Relaxed point defects in Zr3Co4Si4 (Immm)

Each is one defect in a periodic cell, named by the atoms that it adds and removes. Nearby atoms may have rearranged, and its site needn't be the most stable one. Unless it was free, the lattice is the bulk crystal's, which may come from another functional.

One Zr vacancy (Co40Si40Zr29, net moment 1.8 μB), relaxed in r2SCAN:
109
Lattice="6.3605 3.1946 9.5694 6.3605 3.1946 -9.5694 -12.7151 6.3773 0" pbc="T T T"
Si 6.357 4.446 -7.655
Co 4.117 5.136 -7.655
Zr -1.614 6.418 -7.655
Zr 1.626 6.424 -7.655
Co -4.096 7.656 -7.655
Si -6.347 8.328 -7.655
Si 0.004 7.687 -5.797
Zr -4.718 9.583 -5.751
Zr 4.733 3.199 -5.746
Co 2.236 4.454 -5.744
Si 0.011 5.162 -5.743
Si -3.603 6.395 -5.741
Si 3.611 6.381 -5.737
Co -2.229 8.344 -5.709
Zr 0.001 3.192 -3.839
Si 2.75 3.207 -3.834
Si 6.356 4.442 -3.822
Co -4.108 5.102 -3.837
Co 4.122 5.13 -3.829
Co 8.603 5.118 -3.815
Zr -1.611 6.391 -3.841
Zr 1.627 6.393 -3.83
Co -4.121 7.64 -3.829
Co -8.604 7.659 -3.837
Co 4.121 7.654 -3.815
Si -6.351 8.334 -3.838
Si -2.756 9.573 -3.798
Zr 0.004 9.575 -3.793
Co 2.242 1.923 -1.926
Zr 4.737 3.185 -1.911
Co 2.241 4.448 -1.913
Co -2.239 4.46 -1.926
Si 0.007 5.136 -1.919
Si -9.117 6.379 -1.944
Zr -6.356 6.38 -1.949
Si -3.595 6.382 -1.944
Si 3.614 6.371 -1.907
Zr 6.362 6.386 -1.903
Si 9.11 6.401 -1.907
Si -0.001 7.621 -1.904
Co -2.23 8.315 -1.912
Co 2.253 8.297 -1.904
Zr -4.741 9.564 -1.901
Co -2.244 10.853 -1.904
Si -2.749 3.186 -0.005
Zr 0.001 3.192 -0.004
Si 2.752 3.197 -0.005
Si 6.353 4.416 0.002
Co -8.59 5.15 -0.033
Co -4.105 5.128 -0.034
Co 4.127 5.124 0.002
Co 8.602 5.11 0.005
Zr -11.079 6.388 0.009
Zr -1.634 6.372 0.009
Zr 1.63 6.379 0.004
Zr 11.094 6.394 0.004
Co -8.607 7.632 -0.034
Co -4.122 7.611 -0.033
Co 8.597 7.649 0.002
Co 4.122 7.663 0.005
Si 6.371 8.356 0.002
Si -2.749 9.56 -0.001
Zr 0.004 9.575 0.003
Si 2.758 9.589 -0.001
Si -6.356 4.492 0.056
Si -6.356 8.269 0.056
Co 2.267 1.906 1.914
Zr 4.738 3.154 1.914
Co 2.247 4.442 1.914
Co -2.264 4.477 1.914
Si 0.006 5.131 1.914
Si -9.004 6.381 1.914
Si -3.708 6.379 1.914
Si 3.616 6.372 1.914
Zr 6.362 6.386 1.914
Si 9.108 6.4 1.914
Si -0.004 7.627 1.914
Co -2.256 8.299 1.914
Co 2.258 8.308 1.914
Zr -4.738 9.537 1.914
Co -2.249 10.841 1.914
Zr 0.001 3.192 3.832
Si 2.752 3.197 3.832
Si 6.353 4.416 3.826
Co 4.127 5.124 3.826
Co 8.602 5.11 3.823
Zr -1.634 6.372 3.819
Zr 1.63 6.379 3.824
Co 4.122 7.663 3.823
Si -6.356 8.269 3.772
Si -2.749 9.56 3.829
Zr 0.004 9.575 3.825
Co -4.105 5.128 3.862
Co -8.607 7.632 3.862
Co -4.122 7.611 3.861
Zr 4.737 3.185 5.739
Co 2.241 4.448 5.741
Si 0.007 5.136 5.747
Si 3.614 6.371 5.735
Si -0.001 7.621 5.732
Co -2.23 8.315 5.74
Zr -4.741 9.564 5.729
Si -3.595 6.382 5.772
Si 6.356 4.442 7.65
Co 4.122 5.13 7.656
Zr -1.611 6.391 7.669
Zr 1.627 6.393 7.658
Co -4.121 7.64 7.657
Si -6.351 8.334 7.665

One Co vacancy (Co39Si40Zr30, net moment 1.4 μB), relaxed in r2SCAN:
109
Lattice="6.3605 3.1946 9.5694 6.3605 3.1946 -9.5694 -12.7151 6.3773 0" pbc="T T T"
Co 4.115 5.131 -7.652
Zr -1.621 6.392 -7.656
Zr 1.627 6.395 -7.659
Co -4.102 7.65 -7.664
Si -6.334 8.341 -7.67
Si 6.341 4.448 -7.641
Si 0.009 5.138 -5.752
Zr 4.733 3.182 -5.741
Co 2.239 4.449 -5.75
Si -3.605 6.396 -5.745
Si 3.608 6.374 -5.735
Si 0.004 7.631 -5.736
Co -2.23 8.323 -5.734
Zr -4.722 9.575 -5.749
Zr -0.01 3.191 -3.853
Si 2.738 3.215 -3.842
Si 6.347 4.427 -3.817
Co -4.109 5.109 -3.826
Co 4.125 5.121 -3.814
Co 8.608 5.107 -3.824
Zr -1.622 6.386 -3.831
Zr 1.631 6.378 -3.825
Co -4.111 7.643 -3.824
Co -8.602 7.657 -3.794
Co 4.116 7.659 -3.824
Si -6.344 8.322 -3.83
Si -2.736 9.57 -3.83
Zr 0.01 9.581 -3.82
Co 2.206 1.942 -1.96
Zr 4.714 3.161 -1.917
Co 2.228 4.445 -1.914
Co -2.245 4.462 -1.917
Si 0.004 5.133 -1.921
Si -9.089 6.402 -1.888
Zr -6.332 6.371 -1.93
Si -3.597 6.389 -1.917
Si 3.611 6.366 -1.907
Zr 6.36 6.375 -1.903
Si 9.112 6.396 -1.911
Si 0.004 7.631 -1.912
Co -2.225 8.319 -1.912
Co 2.257 8.303 -1.909
Zr -4.716 9.565 -1.912
Co -2.234 10.85 -1.915
Si 2.715 3.135 0
Si -2.749 3.181 0
Zr -0.01 3.194 0
Si 6.351 4.406 0
Si -6.38 4.46 0
Co -4.104 5.112 0
Co 4.108 5.065 0
Co 8.612 5.112 0
Co -8.614 5.172 0
Zr -1.614 6.376 0
Zr 1.628 6.372 0
Zr 11.1 6.398 0
Zr -11.046 6.46 0
Co -4.089 7.636 0
Co 4.116 7.642 0
Co 8.595 7.645 0
Si -6.313 8.303 0
Si 6.362 8.336 0
Si -2.727 9.571 0
Zr 0.019 9.583 0
Si 2.768 9.592 0
Zr 4.714 3.161 1.917
Co 2.228 4.445 1.914
Co -2.245 4.462 1.917
Si 0.004 5.133 1.921
Si -9.089 6.402 1.888
Zr -6.332 6.371 1.93
Si -3.597 6.389 1.917
Si 3.611 6.366 1.907
Zr 6.36 6.375 1.903
Si 9.112 6.396 1.911
Si 0.004 7.631 1.912
Co -2.225 8.319 1.912
Co 2.257 8.303 1.909
Zr -4.716 9.565 1.912
Co -2.234 10.85 1.915
Co 2.206 1.942 1.96
Si 2.738 3.215 3.842
Si 6.347 4.427 3.817
Co -4.109 5.109 3.826
Co 4.125 5.121 3.814
Co 8.608 5.107 3.824
Zr -1.622 6.386 3.831
Zr 1.631 6.378 3.825
Co -4.111 7.643 3.824
Co -8.602 7.657 3.794
Co 4.116 7.659 3.824
Si -6.344 8.322 3.83
Si -2.736 9.57 3.83
Zr 0.01 9.581 3.82
Zr -0.01 3.191 3.853
Zr 4.733 3.182 5.741
Co 2.239 4.449 5.75
Si -3.605 6.396 5.745
Si 3.608 6.374 5.735
Si 0.004 7.631 5.736
Co -2.23 8.323 5.734
Zr -4.722 9.575 5.749
Si 0.009 5.138 5.752
Si 6.341 4.448 7.641
Co 4.115 5.131 7.652
Zr -1.621 6.392 7.656
Zr 1.627 6.395 7.659
Co -4.102 7.65 7.664
Si -6.334 8.341 7.67

One Si vacancy (Co40Si39Zr30, net moment 1.2 μB), relaxed in r2SCAN:
109
Lattice="6.3605 3.1946 9.5694 6.3605 3.1946 -9.5694 -12.7151 6.3773 0" pbc="T T T"
Co 4.019 5.118 -7.655
Zr -1.624 6.387 -7.655
Zr 1.628 6.372 -7.655
Co -4.108 7.65 -7.655
Si -6.349 8.346 -7.655
Zr 4.737 3.24 -5.792
Zr -4.723 9.612 -5.786
Co 2.214 4.443 -5.729
Si -0.003 5.134 -5.737
Si -3.607 6.386 -5.743
Si 3.618 6.365 -5.735
Si -0.002 7.631 -5.737
Co -2.235 8.319 -5.736
Si 6.359 4.448 -3.862
Si -6.35 8.342 -3.854
Zr 0.003 3.188 -3.811
Si 2.76 3.198 -3.833
Co -4.113 5.11 -3.828
Co 4.121 5.124 -3.825
Co 8.617 5.11 -3.826
Zr -1.626 6.38 -3.825
Zr 1.628 6.378 -3.826
Co -4.123 7.646 -3.845
Co -8.593 7.658 -3.846
Co 4.114 7.657 -3.829
Si -2.748 9.568 -3.829
Zr 0.004 9.581 -3.819
Si -0.001 1.254 -1.88
Co 2.256 1.915 -1.916
Zr 4.74 3.194 -1.925
Co 2.241 4.444 -1.913
Co -2.247 4.463 -1.913
Si 0.006 5.133 -1.909
Si -9.109 6.373 -1.913
Zr -6.356 6.386 -1.923
Si -3.608 6.395 -1.918
Si 3.613 6.376 -1.915
Zr 6.363 6.382 -1.931
Si 9.121 6.393 -1.909
Si -0.003 7.633 -1.909
Co -2.234 8.322 -1.916
Co 2.248 8.305 -1.914
Zr -4.727 9.578 -1.924
Co -2.233 10.853 -1.895
Si -2.743 3.17 -0.007
Zr 0.004 3.216 0.003
Si 2.751 3.188 -0.008
Si -6.362 4.436 -0.005
Si 6.358 4.441 -0.006
Co -8.596 5.124 -0.006
Co -4.103 5.098 0.001
Co 4.117 5.12 0.002
Co 8.612 5.114 -0.005
Zr -11.084 6.417 0.044
Zr -1.623 6.379 -0.003
Zr 1.628 6.385 -0.004
Co -8.576 7.648 -0.016
Co -4.112 7.632 0.002
Co 8.575 7.638 -0.013
Co 4.109 7.653 0.006
Si -6.339 8.327 -0.004
Si 6.358 8.328 -0.005
Si -2.746 9.558 -0.001
Zr 0.004 9.584 0.02
Si 2.753 9.58 0.001
Zr 11.097 6.435 0.05
Co 2.352 1.911 1.914
Zr 4.74 3.188 1.914
Co -2.221 4.428 1.914
Co 2.217 4.407 1.914
Si 0.008 5.137 1.914
Si -9.073 6.359 1.914
Zr -6.338 6.38 1.914
Si -3.593 6.376 1.914
Si 3.599 6.356 1.914
Zr 6.347 6.383 1.914
Si 9.084 6.383 1.914
Si -0.002 7.623 1.914
Co -2.235 8.314 1.914
Co 2.252 8.298 1.914
Zr -4.726 9.579 1.914
Co -2.249 10.855 1.914
Zr 0.004 3.216 3.825
Si 2.751 3.188 3.836
Si 6.358 4.441 3.834
Co -4.103 5.098 3.826
Co 4.117 5.12 3.826
Co 8.612 5.114 3.832
Zr -1.623 6.379 3.831
Zr 1.628 6.385 3.831
Co -8.576 7.648 3.844
Co -4.112 7.632 3.826
Co 4.109 7.653 3.821
Si -6.339 8.327 3.832
Si -2.746 9.558 3.829
Zr 0.004 9.584 3.807
Co 2.241 4.444 5.741
Si 0.006 5.133 5.736
Si -3.608 6.395 5.745
Si 3.613 6.376 5.743
Si -0.003 7.633 5.737
Co -2.234 8.322 5.744
Zr 4.74 3.194 5.753
Zr -4.727 9.578 5.751
Co 4.121 5.124 7.653
Zr -1.626 6.38 7.653
Zr 1.628 6.378 7.654
Co -4.123 7.646 7.672
Si -6.35 8.342 7.682
